Sc4AsSe4 (C2/m)

This crystal was derived from Sc4AsTe4 (C2/m; itself a constructed crystal) by replacing Te by Se.

How was it computed?
Structure relaxed by r2SCAN in our DFT code. Relaxed separately: the hybrid HSE06 (our DFT code), PBEsol (our DFT code) and the machine-learned potential PET-OMAD-S.

Computing times, on virtual CPUs of a shared AMD EPYC server
Method | k-points | One run
r2SCAN (our DFT code) | 8×8×8 | 84 s on 2 CPUs
PBEsol (our DFT code) | 8×8×8 | 1.9 min on 1 CPU
TPSS (VASP) | 8×8×8 | not given
MS1 (VASP) | 8×8×8 | not given
HSE06 (our DFT code) | 8×8×8 | 56 s on 16 CPUs
HSEsol (our DFT code) | 8×8×8 | 56 s on 16 CPUs
PET-OMAD-S | n/a | under 1 s on 1 CPU
One run is the wall time to compute the 9-atom cell from scratch, at fixed geometry with those k-points, plus any analysis of its bands, orbitals and charges, which differs between methods.

HSE06 tends to make a metal's bands too wide and its moments too large, so a GGA is often nearer to measurement. The density of states is a broadened average over interpolated bands, and can be 20% or more from the value at the Fermi level itself.

What does the calculation predict?
Property | Method and value
Formation energy (eV/atom) | r2SCAN gives −1.915, HSE06 gives −1.883, PBEsol gives −1.698, PET-OMAD-S gives −1.695
Volume per atom (Å³) | r2SCAN gives 22.46, HSE06 gives 22.31, PBEsol gives 21.53, PET-OMAD-S gives 21.65
Bulk modulus (GPa) | r2SCAN gives 64, PBEsol gives 65, PET-OMAD-S gives 58
Density of states at E_F (states/eV per atom) | r2SCAN gives 0.28, HSE06 gives 0.22, PBEsol gives 0.26
Shear modulus (GPa) | r2SCAN gives 46, PBEsol gives 45, PET-OMAD-S gives 38
Debye temperature from elasticity (K) | r2SCAN gives 364, PBEsol gives 360, PET-OMAD-S gives 331
Highest phonon at Γ (cm⁻¹) | PBEsol gives 271, PET-OMAD-S gives 264

It has no band gap in r2SCAN, and the states at the Fermi level are mainly Sc d. It has none in HSE06 or HSEsol either.

What is known of its stability?
At 0 K, PBEsol finds no imaginary vibration at the zone centre.

Where are the atoms?
The crystal is monoclinic, C2/m (No. 12), with a = 12.818 Å, b = 3.852 Å, c = 9.464 Å, β = 120.1°. Its sites are Sc 4i (0.2012, 0, 0.303), 4i (0.4051, 0, 0.102); As 2a (0, 0, 0); Se 4i (0.8007, 0, 0.199), 4i (0.3970, 0, 0.602).